Relaxed structures from a DFT study of SH on Se's site in free-standing monolayer InSe

They can include metastable forms and reference structures, such as a clean host or a free molecule. Learned potentials proposed many of the starting structures, and made any amorphous part.

A slab (HIn72SSe71, net moment 1 μB), relaxed in HSE06:
145
Lattice="24.2335 0 0 -12.1167 20.9868 0 0 0 21" pbc="T T F"
Se 4.077 2.321 7.427
Se 20.157 2.321 7.426
Se -2.029 5.868 7.427
Se 2.029 5.868 7.427
Se -10.069 19.794 7.427
Se 10.07 19.794 7.427
Se 0.001 2.332 7.466
Se 8.09 2.331 7.478
Se 12.118 2.331 7.484
Se 16.145 2.331 7.479
Se 6.066 5.834 7.483
Se 10.101 5.831 7.485
Se 14.134 5.831 7.485
Se 18.169 5.833 7.483
Se -4.044 9.338 7.479
Se 0.001 9.344 7.473
Se 4.045 9.338 7.479
Se 8.081 9.33 7.485
Se 12.117 9.327 7.488
Se 16.154 9.329 7.485
Se -6.057 12.826 7.484
Se -2.019 12.831 7.48
Se 2.02 12.831 7.48
Se 6.058 12.826 7.484
Se 10.097 12.822 7.485
Se 14.137 12.822 7.485
Se -8.071 16.313 7.478
Se -4.034 16.32 7.48
Se 0.001 16.323 7.481
Se 4.035 16.32 7.48
Se 8.072 16.313 7.478
Se 12.117 16.315 7.482
Se -6.044 19.812 7.472
Se -2.014 19.818 7.479
Se 2.015 19.818 7.48
Se 6.045 19.813 7.472
In 2.063 3.522 8.61
In 22.173 3.522 8.609
In 12.117 20.939 8.611
In 8.089 -0.002 8.73
In 12.117 -0.001 8.738
In 16.145 -0.002 8.731
In 6.076 3.498 8.721
In 10.105 3.501 8.739
In 14.13 3.501 8.739
In 18.159 3.498 8.722
In -4.048 7.01 8.722
In 0 7.007 8.694
In 4.049 7.01 8.722
In 8.089 7.001 8.739
In 12.117 6.998 8.742
In 16.146 7.001 8.739
In -2.023 10.504 8.731
In 2.024 10.504 8.731
In 6.066 10.498 8.739
In 10.1 10.492 8.742
In 14.134 10.492 8.742
In 18.169 10.498 8.739
In -4.038 13.991 8.738
In 0 13.994 8.736
In 4.039 13.992 8.738
In 8.078 13.983 8.739
In 12.117 13.979 8.739
In 16.157 13.983 8.739
In -10.089 17.474 8.721
In -6.051 17.48 8.73
In -2.016 17.487 8.736
In 2.018 17.487 8.736
In 6.052 17.48 8.731
In 10.09 17.473 8.722
In -8.068 20.98 8.693
In 8.068 20.981 8.693
In 2.224 3.615 11.405
In 22.007 3.617 11.403
In 12.118 20.753 11.405
In 12.117 -0.001 11.54
In 6.093 3.502 11.53
In 10.106 3.501 11.541
In 14.128 3.501 11.542
In 18.141 3.502 11.53
In 0 7.005 11.497
In 4.059 7.023 11.53
In 8.09 7.002 11.541
In 12.117 6.998 11.545
In 16.144 7.003 11.541
In 20.174 7.024 11.531
In -2.021 10.501 11.533
In 2.022 10.501 11.533
In 6.066 10.499 11.541
In 10.1 10.492 11.545
In 14.134 10.492 11.545
In 18.168 10.499 11.542
In -4.037 13.992 11.54
In 0 13.994 11.538
In 4.038 13.992 11.54
In 8.077 13.982 11.541
In 12.117 13.978 11.541
In 16.157 13.982 11.541
In -6.052 17.483 11.532
In -2.017 17.488 11.538
In 2.018 17.488 11.538
In 6.053 17.484 11.532
In 10.085 17.459 11.53
In 14.15 17.458 11.529
In -8.068 20.982 11.496
In -4.031 20.984 11.532
In 4.032 20.984 11.532
In 8.07 20.983 11.496
S -0.001 2.333 12.229
Se 4.037 2.327 12.777
Se 8.083 2.328 12.794
Se 12.117 2.329 12.798
Se 16.151 2.328 12.795
Se 20.198 2.327 12.778
Se -2.014 5.83 12.777
Se 2.014 5.83 12.777
Se 6.058 5.829 12.784
Se 10.098 5.829 12.8
Se 14.136 5.829 12.8
Se 18.176 5.829 12.785
Se -4.038 9.334 12.795
Se 0 9.313 12.775
Se 4.038 9.333 12.794
Se 8.078 9.328 12.8
Se 12.117 9.327 12.801
Se 16.156 9.328 12.8
Se -6.056 12.827 12.799
Se -2.017 12.824 12.794
Se 2.018 12.824 12.794
Se 6.057 12.827 12.798
Se 10.097 12.825 12.8
Se 14.137 12.825 12.8
Se -8.072 16.321 12.794
Se -4.038 16.325 12.794
Se 0.001 16.323 12.794
Se 4.039 16.325 12.794
Se 8.073 16.322 12.794
Se 12.117 16.324 12.784
Se -10.094 19.826 12.776
Se -6.069 19.827 12.775
Se -2.021 19.82 12.793
Se 2.021 19.82 12.794
Se 6.071 19.828 12.774
Se 10.096 19.827 12.776
H -0.002 2.33 13.574

A slab (HIn72SSe71, net moment 1 μB), relaxed in HSE06:
145
Lattice="24.2335 0 0 -12.1167 20.9868 0 0 0 21" pbc="T T F"
Se -0.004 2.329 7.787
Se 4.046 2.329 7.825
Se 20.165 2.39 7.778
Se 2.021 5.836 7.824
Se -2.016 5.861 7.807
Se -4.038 9.339 7.848
Se 0.008 9.345 7.841
Se -8.068 16.318 7.85
Se -10.068 19.808 7.808
Se -6.039 19.818 7.842
Se 10.133 19.766 7.779
Se 8.082 2.333 7.855
Se 12.12 2.333 7.87
Se 16.147 2.329 7.87
Se 6.06 5.831 7.85
Se 10.098 5.829 7.863
Se 14.134 5.83 7.866
Se 18.167 5.844 7.851
Se 4.042 9.33 7.854
Se 8.078 9.328 7.863
Se 12.116 9.328 7.865
Se 16.155 9.333 7.858
Se -6.053 12.829 7.857
Se -2.01 12.836 7.855
Se 2.032 12.842 7.863
Se 6.061 12.828 7.871
Se 10.097 12.823 7.867
Se 14.141 12.822 7.859
Se -4.025 16.326 7.856
Se 0.02 16.335 7.873
Se 8.071 16.317 7.871
Se 12.126 16.309 7.853
Se 4.064 16.35 7.886
Se -1.999 19.824 7.863
Se 2.056 19.829 7.886
Se 6.147 19.872 7.999
In -2.023 3.504 9.034
In -12.113 20.981 9.035
In 8.088 0 9.106
In 12.134 0.001 9.123
In 20.405 0.122 9.084
In 2.01 3.492 9.057
In 6.053 3.495 9.098
In 10.095 3.498 9.117
In 14.134 3.503 9.125
In 18.166 3.512 9.099
In -4.029 7.001 9.09
In 0.001 7.004 9.079
In 4.034 6.992 9.097
In 8.075 6.994 9.112
In 12.114 6.996 9.119
In 16.152 7.005 9.113
In -6.055 10.497 9.109
In -2.014 10.5 9.1
In 2.024 10.502 9.105
In 6.057 10.491 9.117
In 10.096 10.491 9.119
In 14.137 10.494 9.117
In -8.073 13.992 9.11
In -4.032 13.995 9.11
In 0.008 13.998 9.116
In 4.049 14.006 9.123
In 8.081 13.987 9.126
In 12.123 13.984 9.115
In -10.088 17.495 9.092
In -6.05 17.49 9.102
In -2.01 17.493 9.117
In 2.035 17.498 9.138
In 10.105 17.474 9.101
In -8.07 20.983 9.08
In 16.176 0.02 9.161
In 6.086 17.496 9.161
H 21.685 0.859 10.353
In -0.021 0.04 11.827
In -1.995 3.46 11.827
In 4.028 -0.002 11.88
In 8.069 0 11.904
In 12.11 0 11.923
In 1.979 3.475 11.855
In 6.034 3.493 11.898
In 10.086 3.498 11.916
In 14.133 3.502 11.925
In 18.168 3.504 11.898
In -4.023 6.981 11.891
In -0.007 6.987 11.879
In 4.023 6.977 11.897
In 8.07 6.991 11.912
In 12.113 6.996 11.918
In 16.154 7 11.912
In -6.054 10.49 11.909
In -2.018 10.49 11.9
In 2.015 10.486 11.903
In 6.053 10.484 11.916
In 10.095 10.49 11.918
In 14.137 10.494 11.916
In -8.078 13.996 11.91
In -4.038 13.991 11.909
In -0.001 13.988 11.915
In 4.035 13.985 11.923
In 8.08 13.986 11.926
In 12.12 13.988 11.913
In -10.102 17.51 11.892
In -6.061 17.492 11.901
In -2.022 17.49 11.916
In 2.019 17.488 11.938
In 10.099 17.48 11.9
In 16.13 0.007 11.953
In 6.051 17.464 11.953
In 8.062 20.977 12.025
S -0.015 2.324 12.925
Se 3.997 2.329 13.132
Se 20.215 2.363 13.144
Se -2.007 5.79 13.125
Se 1.996 5.795 13.131
Se -4.032 9.313 13.149
Se -0.003 9.312 13.148
Se -6.073 19.826 13.149
Se 10.134 19.824 13.145
Se -10.126 19.852 13.126
Se 8.057 2.332 13.157
Se 12.109 2.335 13.172
Se 16.162 2.349 13.184
Se 6.045 5.822 13.155
Se 10.09 5.829 13.169
Se 14.136 5.836 13.172
Se 18.182 5.833 13.151
Se 4.029 9.309 13.156
Se 8.074 9.321 13.169
Se 12.117 9.328 13.17
Se 16.159 9.33 13.167
Se -6.058 12.825 13.16
Se -2.022 12.819 13.161
Se 2.015 12.813 13.167
Se 6.057 12.817 13.172
Se 10.103 12.822 13.173
Se 14.14 12.827 13.168
Se -8.087 16.336 13.151
Se -4.045 16.324 13.162
Se -0.007 16.318 13.175
Se 4.027 16.306 13.199
Se 8.095 16.32 13.185
Se 12.123 16.328 13.153
Se -2.032 19.823 13.168
Se 1.999 19.819 13.198
Se 6.005 19.79 13.222

A slab (HIn72SSe71, charge -1), relaxed in HSE06:
145
Lattice="24.2335 0 0 -12.1167 20.9868 0 0 0 21" pbc="T T F"
Se 0.065 2.365 7.758
Se 20.122 2.377 7.774
Se 10.103 19.735 7.779
Se 4.064 2.328 7.881
Se 8.086 2.333 7.904
Se 12.114 2.333 7.908
Se 16.138 2.332 7.903
Se -2.018 5.781 7.873
Se 2.03 5.849 7.882
Se 6.063 5.831 7.909
Se 10.099 5.83 7.918
Se 14.135 5.831 7.916
Se 18.166 5.849 7.901
Se -4.036 9.32 7.906
Se 0.002 9.324 7.898
Se 4.046 9.33 7.905
Se 8.081 9.327 7.918
Se 12.118 9.327 7.921
Se 16.154 9.332 7.91
Se -6.056 12.824 7.908
Se -2.016 12.826 7.901
Se 2.025 12.827 7.904
Se 6.061 12.819 7.909
Se 10.1 12.821 7.917
Se 14.141 12.819 7.91
Se -8.08 16.325 7.906
Se -4.034 16.322 7.901
Se 0.005 16.324 7.903
Se 4.051 16.33 7.907
Se 8.072 16.306 7.904
Se 12.131 16.303 7.9
Se -10.13 19.839 7.869
Se -6.057 19.82 7.897
Se -2.013 19.821 7.904
Se 2.033 19.824 7.907
Se 6.12 19.854 7.894
In 24.063 0.101 9.123
In 22.217 3.277 9.13
In 2.017 3.493 9.1
In 18.179 3.499 9.13
In -3.991 6.954 9.129
In -0.041 6.957 9.118
In -2.016 10.486 9.148
In -10.106 17.544 9.13
In -6.06 17.492 9.148
In 10.103 17.488 9.131
In 6.077 17.554 9.132
In -8.126 20.968 9.118
In 4.106 20.968 9.132
In 20.423 0.132 9.163
In 6.057 3.49 9.154
In 10.099 3.493 9.166
In 14.138 3.491 9.165
In 4.032 6.994 9.154
In 8.076 6.993 9.168
In 12.121 6.993 9.171
In 16.162 6.999 9.164
In -6.049 10.486 9.157
In 2.015 10.488 9.151
In 6.056 10.494 9.167
In 10.099 10.496 9.171
In 14.142 10.495 9.17
In -8.077 13.999 9.158
In -4.035 13.991 9.154
In 0.004 13.991 9.154
In 4.045 14.002 9.155
In 8.075 13.994 9.165
In 12.125 13.993 9.164
In -2.015 17.489 9.153
In 2.031 17.494 9.152
In -4.043 20.982 9.15
In 0.014 20.983 9.155
H 22.204 1.164 9.789
In 0.025 0.024 11.897
In -1.986 3.51 11.903
In 1.972 3.468 11.9
In 18.209 3.486 11.932
In -4.011 6.975 11.934
In -0.015 6.984 11.922
In -2.016 10.487 11.947
In 2.018 10.489 11.948
In -10.1 17.521 11.934
In -6.06 17.492 11.947
In 6.06 17.508 11.936
In 10.106 17.521 11.932
In -8.093 20.977 11.922
In -4.042 20.985 11.948
In 4.057 20.977 11.935
In 8.045 20.967 11.928
In 12.121 -0.002 11.953
In 6.037 3.49 11.952
In 10.095 3.493 11.965
In 14.148 3.492 11.962
In 4.022 6.978 11.952
In 8.072 6.99 11.966
In 12.122 6.992 11.969
In 16.168 6.991 11.961
In -6.051 10.488 11.956
In 6.054 10.491 11.965
In 10.098 10.497 11.97
In 14.142 10.495 11.968
In -8.077 13.997 11.956
In -4.036 13.991 11.954
In 0.002 13.99 11.953
In 4.041 13.993 11.953
In 8.08 14.002 11.962
In 12.12 14.001 11.961
In -2.018 17.489 11.953
In 2.026 17.491 11.951
S -0.001 2.329 12.989
Se 4.003 2.327 13.177
Se 8.066 2.329 13.207
Se 12.118 2.329 13.213
Se 16.176 2.328 13.192
Se 20.229 2.331 13.178
Se -2.003 5.831 13.223
Se 1.999 5.798 13.177
Se 6.049 5.822 13.21
Se 10.096 5.827 13.219
Se 14.143 5.827 13.217
Se 18.19 5.823 13.193
Se -4.032 9.316 13.197
Se 0.003 9.318 13.195
Se 4.032 9.315 13.208
Se 8.076 9.325 13.219
Se 12.12 9.327 13.22
Se 16.162 9.326 13.217
Se -6.055 12.825 13.207
Se -2.017 12.822 13.205
Se 2.021 12.821 13.205
Se 6.059 12.825 13.214
Se 10.1 12.83 13.218
Se 14.14 12.829 13.217
Se -8.083 16.333 13.196
Se -4.039 16.324 13.205
Se 0.002 16.322 13.206
Se 4.045 16.322 13.201
Se 8.086 16.34 13.192
Se 12.121 16.337 13.194
Se -10.09 19.834 13.219
Se -6.064 19.826 13.194
Se -2.02 19.821 13.205
Se 2.023 19.823 13.201
Se 6.037 19.807 13.242
Se 10.116 19.85 13.175

A slab (HIn72SSe71, charge -1), relaxed in HSE06:
145
Lattice="24.2335 0 0 -12.1167 20.9868 0 0 0 21" pbc="T T F"
Se 4.081 2.319 7.428
Se 20.152 2.319 7.426
Se -2.03 5.872 7.426
Se 2.029 5.872 7.427
Se -10.067 19.791 7.427
Se 10.066 19.791 7.428
Se 0.001 2.332 7.469
Se 8.092 2.33 7.482
Se 12.117 2.33 7.488
Se 16.142 2.331 7.482
Se 6.066 5.834 7.487
Se 10.101 5.831 7.489
Se 14.132 5.831 7.489
Se 18.167 5.834 7.486
Se -4.045 9.34 7.481
Se 0 9.347 7.475
Se 4.045 9.34 7.482
Se 8.081 9.33 7.489
Se 12.117 9.327 7.491
Se 16.153 9.33 7.489
Se -6.057 12.826 7.488
Se -2.02 12.832 7.483
Se 2.02 12.832 7.483
Se 6.057 12.826 7.488
Se 10.096 12.821 7.489
Se 14.137 12.821 7.489
Se -8.07 16.312 7.481
Se -4.033 16.32 7.483
Se 0 16.323 7.484
Se 4.033 16.32 7.483
Se 8.07 16.312 7.482
Se 12.117 16.313 7.486
Se -6.042 19.811 7.474
Se -2.013 19.817 7.483
Se 2.014 19.817 7.483
Se 6.042 19.811 7.475
In 2.064 3.523 8.611
In 22.171 3.523 8.607
In 12.116 20.937 8.611
In 12.117 -0.001 8.742
In 6.076 3.498 8.724
In 10.105 3.501 8.743
In 14.129 3.501 8.743
In 18.158 3.498 8.725
In -4.048 7.011 8.724
In 0 7.008 8.694
In 4.047 7.011 8.724
In 8.088 7.001 8.742
In 12.117 6.998 8.746
In 16.145 7.001 8.742
In -2.024 10.504 8.734
In 2.023 10.504 8.734
In 6.065 10.499 8.743
In 10.099 10.492 8.746
In 14.134 10.492 8.746
In 18.169 10.498 8.743
In -4.038 13.992 8.742
In 0 13.994 8.74
In 4.038 13.992 8.742
In 8.077 13.983 8.743
In 12.117 13.979 8.743
In 16.157 13.983 8.743
In -10.089 17.474 8.724
In -6.051 17.48 8.734
In -2.017 17.487 8.74
In 2.017 17.487 8.74
In 6.051 17.48 8.735
In 10.089 17.474 8.725
In -8.067 20.979 8.694
In -4.028 20.984 8.733
In 4.028 20.985 8.734
In 8.067 20.981 8.694
In 2.223 3.614 11.41
In 22.008 3.617 11.405
In 12.118 20.755 11.409
In 12.117 -0.002 11.546
In 6.092 3.5 11.535
In 10.106 3.501 11.548
In 14.128 3.501 11.548
In 18.141 3.501 11.536
In 0 7.005 11.501
In 4.058 7.023 11.536
In 8.089 7.002 11.547
In 16.144 7.002 11.547
In 20.175 7.024 11.535
In -2.021 10.502 11.538
In 2.021 10.501 11.538
In 6.065 10.499 11.548
In 18.168 10.5 11.547
In -4.038 13.992 11.546
In 0 13.994 11.544
In 4.038 13.992 11.547
In 8.076 13.983 11.548
In 12.116 13.978 11.547
In 16.157 13.983 11.547
In -6.052 17.483 11.538
In -2.017 17.487 11.544
In 2.017 17.488 11.544
In 6.052 17.484 11.538
In 10.084 17.46 11.536
In 14.15 17.458 11.535
In -8.068 20.982 11.501
In -4.031 20.984 11.537
In 4.031 20.984 11.538
In 8.069 20.983 11.501
In 12.116 6.998 11.551
In 10.099 10.492 11.551
In 14.134 10.492 11.551
S -0.002 2.334 12.229
Se 4.039 2.326 12.782
Se 8.084 2.327 12.8
Se 12.117 2.328 12.805
Se 16.149 2.327 12.801
Se 20.196 2.327 12.782
Se -2.015 5.832 12.781
Se 2.014 5.832 12.782
Se 6.058 5.829 12.789
Se 10.098 5.829 12.806
Se 14.135 5.829 12.806
Se 18.175 5.83 12.79
Se -4.038 9.335 12.8
Se 0 9.315 12.78
Se 4.038 9.335 12.801
Se 8.078 9.328 12.806
Se 12.117 9.327 12.807
Se 16.155 9.329 12.805
Se -6.056 12.827 12.804
Se -2.017 12.825 12.8
Se 2.017 12.825 12.8
Se 6.056 12.827 12.805
Se 10.096 12.825 12.806
Se 14.137 12.825 12.805
Se -8.071 16.32 12.8
Se -4.038 16.325 12.8
Se 0 16.323 12.8
Se 4.038 16.325 12.8
Se 8.072 16.321 12.8
Se 12.117 16.324 12.79
Se -10.092 19.824 12.78
Se -6.068 19.827 12.78
Se -2.021 19.819 12.799
Se 2.02 19.819 12.8
Se 6.069 19.827 12.78
Se 10.093 19.827 12.781
H -0.007 2.33 13.574

A slab (HIn72SSe71, charge +1), relaxed in rev-vdW-DF2:
145
Lattice="24.2958 0 0 -12.1479 21.0408 0 0 0 21" pbc="T T F"
Se 0 2.339 7.436
Se 4.087 2.328 7.403
Se 20.21 2.328 7.404
Se -2.036 5.883 7.404
Se 2.035 5.882 7.404
Se -10.097 19.844 7.404
Se 10.096 19.845 7.403
Se -6.061 19.865 7.448
Se 6.061 19.865 7.448
Se 8.109 2.338 7.456
Se 12.148 2.338 7.46
Se 16.187 2.338 7.456
Se 6.08 5.849 7.461
Se 10.126 5.846 7.461
Se 14.17 5.846 7.461
Se 18.216 5.849 7.461
Se -4.054 9.361 7.456
Se 0 9.366 7.45
Se 4.055 9.362 7.456
Se 8.101 9.354 7.461
Se 12.148 9.352 7.464
Se 16.195 9.354 7.461
Se -6.073 12.859 7.461
Se -2.025 12.863 7.457
Se 2.025 12.863 7.457
Se 6.073 12.859 7.461
Se 10.123 12.855 7.461
Se 14.173 12.855 7.461
Se -8.093 16.356 7.455
Se -4.045 16.363 7.457
Se 0 16.365 7.458
Se 4.046 16.363 7.456
Se 8.093 16.356 7.455
Se 12.148 16.357 7.459
Se -2.021 19.87 7.456
Se 2.021 19.87 7.456
In 2.068 3.531 8.616
In 22.23 3.531 8.617
In 12.147 20.994 8.618
In 8.109 -0.001 8.744
In 16.187 -0.001 8.744
In 6.093 3.509 8.736
In 18.203 3.509 8.736
In -4.061 7.03 8.737
In 0 7.024 8.707
In 4.06 7.03 8.737
In -2.029 10.531 8.745
In 2.029 10.531 8.745
In 0 14.03 8.749
In -6.067 17.526 8.744
In -2.022 17.533 8.749
In 2.022 17.533 8.749
In 6.067 17.526 8.744
In 10.116 17.517 8.736
In 14.18 17.516 8.735
In -8.09 21.035 8.706
In 8.089 21.035 8.706
In 12.148 0 8.751
In 10.131 3.511 8.752
In 14.165 3.511 8.752
In 8.11 7.02 8.752
In 12.148 7.017 8.755
In 16.186 7.021 8.752
In 6.081 10.525 8.753
In 10.126 10.519 8.755
In 14.17 10.519 8.755
In 18.215 10.525 8.753
In -4.049 14.028 8.751
In 4.049 14.028 8.751
In 8.099 14.019 8.752
In 12.148 14.014 8.752
In 16.198 14.019 8.752
In 2.243 3.633 11.412
In 22.054 3.632 11.413
In 12.148 20.792 11.413
In 6.109 3.512 11.549
In 18.188 3.512 11.549
In 0 7.023 11.514
In 4.071 7.042 11.55
In 10.111 17.502 11.548
In 14.186 17.501 11.548
In -8.089 21.037 11.513
In 8.089 21.036 11.514
In 12.148 -0.001 11.559
In 10.132 3.511 11.56
In 14.164 3.511 11.56
In 8.111 7.021 11.559
In 12.148 7.017 11.563
In 16.184 7.021 11.56
In 20.225 7.042 11.55
In -2.026 10.529 11.552
In 2.027 10.528 11.552
In 6.082 10.526 11.561
In 10.126 10.519 11.563
In 14.17 10.519 11.563
In 18.214 10.526 11.56
In -4.048 14.028 11.559
In 0 14.03 11.557
In 4.048 14.028 11.559
In 8.098 14.018 11.56
In 12.148 14.013 11.559
In 16.198 14.018 11.56
In -6.068 17.529 11.551
In -2.022 17.533 11.556
In 2.023 17.533 11.556
In 6.068 17.529 11.551
In -4.041 21.038 11.55
In 4.042 21.039 11.551
S 0 2.339 12.236
Se 4.044 2.333 12.829
Se 8.102 2.334 12.849
Se 16.194 2.334 12.849
Se 20.252 2.333 12.829
Se -2.018 5.842 12.83
Se 2.018 5.842 12.829
Se 6.073 5.844 12.84
Se 18.223 5.845 12.84
Se 0 9.335 12.829
Se -2.023 12.857 12.849
Se 2.023 12.857 12.849
Se -8.093 16.365 12.849
Se -4.05 16.368 12.849
Se 0 16.365 12.849
Se 4.05 16.368 12.849
Se 8.094 16.365 12.849
Se 12.148 16.366 12.84
Se -10.122 19.879 12.827
Se -6.087 19.88 12.829
Se -2.027 19.871 12.849
Se 2.027 19.871 12.849
Se 6.087 19.88 12.829
Se 10.122 19.879 12.828
Se 12.148 2.336 12.853
Se 10.124 5.844 12.855
Se 14.172 5.844 12.855
Se -4.048 9.357 12.85
Se 4.048 9.357 12.85
Se 8.099 9.352 12.855
Se 12.148 9.352 12.856
Se 16.197 9.353 12.855
Se -6.072 12.86 12.853
Se 6.072 12.86 12.854
Se 10.123 12.858 12.855
Se 14.173 12.858 12.855
H 0 2.338 13.597

A slab (HIn72SSe71, net moment 1 μB), relaxed in rev-vdW-DF2:
145
Lattice="24.2958 0 0 -12.1479 21.0408 0 0 0 21" pbc="T T F"
Se 0.037 2.384 7.725
Se 10.1 19.817 7.742
Se 4.066 2.331 7.844
Se 12.139 2.339 7.835
Se 16.189 2.34 7.802
Se 20.242 2.342 7.758
Se 10.122 5.844 7.849
Se 14.168 5.849 7.83
Se -2.027 5.878 7.782
Se 2.039 5.859 7.817
Se 18.219 5.855 7.804
Se 8.102 9.349 7.849
Se -4.057 9.37 7.824
Se 0 9.367 7.817
Se 4.053 9.353 7.837
Se 12.15 9.353 7.849
Se 16.195 9.36 7.838
Se -2.036 12.871 7.838
Se 2.019 12.861 7.83
Se 6.074 12.851 7.835
Se 10.129 12.854 7.848
Se 8.097 16.347 7.822
Se -0.017 16.368 7.836
Se 4.037 16.357 7.815
Se -2.048 19.874 7.85
Se 2.003 19.87 7.815
Se 6.046 19.86 7.781
Se 8.094 2.337 7.86
Se 6.079 5.843 7.851
Se -6.087 12.877 7.855
Se 14.175 12.863 7.86
Se -8.122 16.395 7.879
Se -4.07 16.377 7.863
Se 12.163 16.357 7.853
Se -6.108 19.876 7.873
Se -10.228 19.934 8.004
In -2.008 3.495 9.023
In 8.113 21.038 9.03
In 8.08 0 9.149
In 12.139 0 9.121
In 24.042 0.152 9.138
In 2.03 3.515 9.091
In 6.074 3.51 9.149
In 10.124 3.506 9.14
In 14.175 3.506 9.11
In 18.227 3.506 9.073
In -4.047 7.02 9.093
In -0.003 7.021 9.091
In 4.051 7.018 9.129
In 8.101 7.013 9.142
In 12.15 7.013 9.133
In 16.2 7.014 9.112
In -6.077 10.529 9.128
In -2.026 10.526 9.114
In 2.023 10.524 9.118
In 6.074 10.519 9.133
In 10.125 10.518 9.14
In 14.175 10.52 9.14
In -4.055 14.034 9.142
In -0.004 14.03 9.124
In 4.046 14.027 9.116
In 8.095 14.019 9.126
In 12.147 14.024 9.147
In -2.033 17.537 9.139
In 2.019 17.534 9.109
In 6.067 17.535 9.089
In 10.12 17.524 9.105
In 4.042 21.038 9.084
In 4.029 0.018 9.176
In -8.108 14.045 9.153
In -6.087 17.544 9.168
In 14.147 17.549 9.183
H 22.617 0.987 10.246
In 20.279 0.007 11.836
In -1.979 3.456 11.829
In 12.158 -0.001 11.928
In 2.018 3.496 11.897
In 10.128 3.506 11.946
In 14.186 3.504 11.917
In 18.245 3.502 11.88
In -4.03 6.993 11.899
In 0 7.008 11.897
In 4.045 7.005 11.936
In 8.101 7.012 11.948
In 12.154 7.01 11.94
In 16.208 7.006 11.919
In -6.065 10.509 11.935
In -2.02 10.515 11.921
In 2.024 10.518 11.925
In 6.073 10.517 11.939
In 10.126 10.517 11.947
In 14.179 10.515 11.946
In -4.045 14.024 11.949
In 0.002 14.026 11.931
In 4.051 14.028 11.923
In 8.1 14.025 11.932
In -2.019 17.534 11.946
In 2.03 17.535 11.916
In 6.077 17.538 11.895
In 10.136 17.526 11.912
In 4.061 21.039 11.89
In 0.042 0.02 12.025
In 4.088 0.009 11.975
In 8.108 -0.002 11.956
In 6.066 3.509 11.957
In -8.092 14.024 11.961
In 12.149 14.022 11.955
In -6.07 17.534 11.976
In 14.181 17.513 11.984
S 0.009 2.36 13.012
Se 20.291 2.328 13.14
Se 8.099 2.341 13.238
Se 12.165 2.337 13.218
Se 16.227 2.334 13.183
Se 4.023 2.356 13.243
Se -2.006 5.796 13.162
Se 2.008 5.824 13.2
Se 6.071 5.85 13.237
Se 10.129 5.844 13.234
Se 14.187 5.837 13.214
Se 18.239 5.827 13.189
Se -4.036 9.326 13.206
Se 0.001 9.337 13.205
Se 4.043 9.346 13.222
Se 12.152 9.346 13.233
Se 16.207 9.337 13.223
Se 8.097 9.352 13.234
Se -6.065 12.843 13.235
Se -2.016 12.848 13.223
Se 2.029 12.856 13.215
Se 6.072 12.86 13.22
Se 10.118 12.856 13.235
Se 14.175 12.851 13.242
Se -4.037 16.359 13.245
Se 0.014 16.364 13.22
Se 4.06 16.371 13.201
Se 8.1 16.376 13.198
Se 12.133 16.361 13.249
Se -2.007 19.874 13.233
Se 2.045 19.875 13.202
Se 6.1 19.883 13.161
Se 10.116 19.881 13.186
Se -8.087 16.353 13.271
Se -10.071 19.86 13.275
Se -6.05 19.871 13.271
